Relaxed structures from a DFT study of a single Mo adatom on two layers of pseudomorphic Nb on Mo(110)

They can include metastable forms and reference structures, such as a clean host or a free molecule. Learned potentials proposed many of the starting structures, and made any amorphous part.

A clean slab (Mo48Nb32), relaxed in r2SCAN+rVV10 with the first 32 atoms held:
80
Lattice="10.8887 0 0 -3.6296 10.266 0 0 0 24.4" pbc="T T F"
Mo 0 0 2
Mo 2.722 0 2
Mo 5.444 0 2
Mo 8.166 0 2
Mo -0.907 2.567 2
Mo 1.815 2.567 2
Mo 4.537 2.567 2
Mo 7.259 2.567 2
Mo -1.815 5.133 2
Mo 0.907 5.133 2
Mo 3.63 5.133 2
Mo 6.352 5.133 2
Mo -2.722 7.7 2
Mo 0 7.7 2
Mo 2.722 7.7 2
Mo 5.444 7.7 2
Mo 0.907 1.283 4.223
Mo 3.63 1.283 4.223
Mo 6.352 1.283 4.223
Mo 9.074 1.283 4.223
Mo 0 3.85 4.223
Mo 2.722 3.85 4.223
Mo 5.444 3.85 4.223
Mo 8.166 3.85 4.223
Mo -0.907 6.416 4.223
Mo 1.815 6.416 4.223
Mo 4.537 6.416 4.223
Mo 7.259 6.416 4.223
Mo -1.815 8.983 4.223
Mo 0.907 8.983 4.223
Mo 3.63 8.983 4.223
Mo 6.352 8.983 4.223
Mo 0 0 6.431
Mo 2.722 0 6.431
Mo 5.444 0 6.431
Mo 8.166 0 6.431
Mo -0.907 2.567 6.431
Mo 1.815 2.567 6.431
Mo 4.537 2.567 6.431
Mo 7.259 2.567 6.431
Mo -1.815 5.133 6.431
Mo 0.907 5.133 6.431
Mo 3.63 5.133 6.431
Mo 6.352 5.133 6.431
Mo -2.722 7.7 6.431
Mo 0 7.7 6.431
Mo 2.722 7.7 6.431
Mo 5.444 7.7 6.431
Nb 0.907 1.283 8.742
Nb 3.63 1.283 8.742
Nb 6.352 1.283 8.742
Nb 9.074 1.283 8.742
Nb 0 3.85 8.742
Nb 2.722 3.85 8.742
Nb 5.444 3.85 8.742
Nb 8.166 3.85 8.742
Nb -0.907 6.416 8.742
Nb 1.815 6.416 8.742
Nb 4.537 6.416 8.742
Nb 7.259 6.416 8.742
Nb -1.815 8.983 8.742
Nb 0.907 8.983 8.742
Nb 3.63 8.983 8.742
Nb 6.352 8.983 8.742
Nb 0 0 11.163
Nb 2.722 0 11.163
Nb 5.444 0 11.163
Nb 8.166 0 11.163
Nb -0.907 2.567 11.163
Nb 1.815 2.567 11.163
Nb 4.537 2.567 11.163
Nb 7.259 2.567 11.163
Nb -1.815 5.133 11.163
Nb 0.907 5.133 11.163
Nb 3.63 5.133 11.163
Nb 6.352 5.133 11.163
Nb -2.722 7.7 11.163
Nb 0 7.7 11.163
Nb 2.722 7.7 11.163
Nb 5.444 7.7 11.163

A clean slab (Mo48Nb32), relaxed in PBEsol with the first 32 atoms held:
80
Lattice="10.8412 0 0 -3.6138 10.2212 0 0 0 24.2936" pbc="T T F"
Mo 0 0 1.991
Mo 2.71 0 1.991
Mo 5.421 0 1.991
Mo 8.131 0 1.991
Mo -0.903 2.555 1.991
Mo 1.807 2.555 1.991
Mo 4.517 2.555 1.991
Mo 7.228 2.555 1.991
Mo -1.807 5.111 1.991
Mo 0.903 5.111 1.991
Mo 3.614 5.111 1.991
Mo 6.324 5.111 1.991
Mo -2.71 7.666 1.991
Mo 0 7.666 1.991
Mo 2.71 7.666 1.991
Mo 5.421 7.666 1.991
Mo 0.903 1.278 4.204
Mo 3.614 1.278 4.204
Mo 6.324 1.278 4.204
Mo 9.034 1.278 4.204
Mo 0 3.833 4.204
Mo 2.71 3.833 4.204
Mo 5.421 3.833 4.204
Mo 8.131 3.833 4.204
Mo -0.903 6.388 4.204
Mo 1.807 6.388 4.204
Mo 4.517 6.388 4.204
Mo 7.228 6.388 4.204
Mo -1.807 8.944 4.204
Mo 0.903 8.944 4.204
Mo 3.614 8.944 4.204
Mo 6.324 8.944 4.204
Mo 0 0 6.401
Mo 2.71 0 6.401
Mo 5.421 0 6.401
Mo 8.131 0 6.401
Mo -0.903 2.555 6.401
Mo 1.807 2.555 6.401
Mo 4.517 2.555 6.401
Mo 7.228 2.555 6.401
Mo -1.807 5.111 6.401
Mo 0.903 5.111 6.401
Mo 3.614 5.111 6.401
Mo 6.324 5.111 6.401
Mo -2.71 7.666 6.401
Mo 0 7.666 6.401
Mo 2.71 7.666 6.401
Mo 5.421 7.666 6.401
Nb 0.903 1.278 8.698
Nb 3.614 1.278 8.698
Nb 6.324 1.278 8.698
Nb 9.034 1.278 8.698
Nb 0 3.833 8.698
Nb 2.71 3.833 8.698
Nb 5.421 3.833 8.698
Nb 8.131 3.833 8.698
Nb -0.903 6.388 8.698
Nb 1.807 6.388 8.698
Nb 4.517 6.388 8.698
Nb 7.228 6.388 8.698
Nb -1.807 8.944 8.698
Nb 0.903 8.944 8.698
Nb 3.614 8.944 8.698
Nb 6.324 8.944 8.698
Nb 0 0 11.089
Nb 2.71 0 11.089
Nb 5.421 0 11.089
Nb 8.131 0 11.089
Nb -0.903 2.555 11.089
Nb 1.807 2.555 11.089
Nb 4.517 2.555 11.089
Nb 7.228 2.555 11.089
Nb -1.807 5.111 11.089
Nb 0.903 5.111 11.089
Nb 3.614 5.111 11.089
Nb 6.324 5.111 11.089
Nb -2.71 7.666 11.089
Nb 0 7.666 11.089
Nb 2.71 7.666 11.089
Nb 5.421 7.666 11.089

A clean slab (Mo48Nb32), relaxed in RPBE with the first 32 atoms held:
80
Lattice="10.9981 0 0 -3.666 10.3691 0 0 0 24.6452" pbc="T T F"
Mo 0 0 2.02
Mo 2.75 0 2.02
Mo 5.499 0 2.02
Mo 8.249 0 2.02
Mo -0.916 2.592 2.02
Mo 1.833 2.592 2.02
Mo 4.583 2.592 2.02
Mo 7.332 2.592 2.02
Mo -1.833 5.185 2.02
Mo 0.917 5.185 2.02
Mo 3.666 5.185 2.02
Mo 6.416 5.185 2.02
Mo -2.749 7.777 2.02
Mo 0 7.777 2.02
Mo 2.75 7.777 2.02
Mo 5.499 7.777 2.02
Mo 0.916 1.296 4.265
Mo 3.666 1.296 4.265
Mo 6.416 1.296 4.265
Mo 9.165 1.296 4.265
Mo 0 3.888 4.265
Mo 2.75 3.888 4.265
Mo 5.499 3.888 4.265
Mo 8.249 3.888 4.265
Mo -0.916 6.481 4.265
Mo 1.833 6.481 4.265
Mo 4.583 6.481 4.265
Mo 7.332 6.481 4.265
Mo -1.833 9.073 4.265
Mo 0.916 9.073 4.265
Mo 3.666 9.073 4.265
Mo 6.416 9.073 4.265
Mo 0 0 6.495
Mo 2.75 0 6.495
Mo 5.499 0 6.495
Mo 8.249 0 6.495
Mo -0.916 2.592 6.495
Mo 1.833 2.592 6.495
Mo 4.583 2.592 6.495
Mo 7.332 2.592 6.495
Mo -1.833 5.185 6.495
Mo 0.917 5.185 6.495
Mo 3.666 5.185 6.495
Mo 6.416 5.185 6.495
Mo -2.749 7.777 6.495
Mo 0 7.777 6.495
Mo 2.75 7.777 6.495
Mo 5.499 7.777 6.495
Nb 0.916 1.296 8.828
Nb 3.666 1.296 8.828
Nb 6.416 1.296 8.828
Nb 9.165 1.296 8.828
Nb 0 3.888 8.828
Nb 2.75 3.888 8.828
Nb 5.499 3.888 8.828
Nb 8.249 3.888 8.828
Nb -0.916 6.481 8.828
Nb 1.833 6.481 8.828
Nb 4.583 6.481 8.828
Nb 7.332 6.481 8.828
Nb -1.833 9.073 8.828
Nb 0.916 9.073 8.828
Nb 3.666 9.073 8.828
Nb 6.416 9.073 8.828
Nb 0 0 11.264
Nb 2.75 0 11.264
Nb 5.499 0 11.264
Nb 8.249 0 11.264
Nb -0.916 2.592 11.264
Nb 1.833 2.592 11.264
Nb 4.583 2.592 11.264
Nb 7.332 2.592 11.264
Nb -1.833 5.185 11.264
Nb 0.917 5.185 11.264
Nb 3.666 5.185 11.264
Nb 6.416 5.185 11.264
Nb -2.749 7.777 11.264
Nb 0 7.777 11.264
Nb 2.75 7.777 11.264
Nb 5.499 7.777 11.264
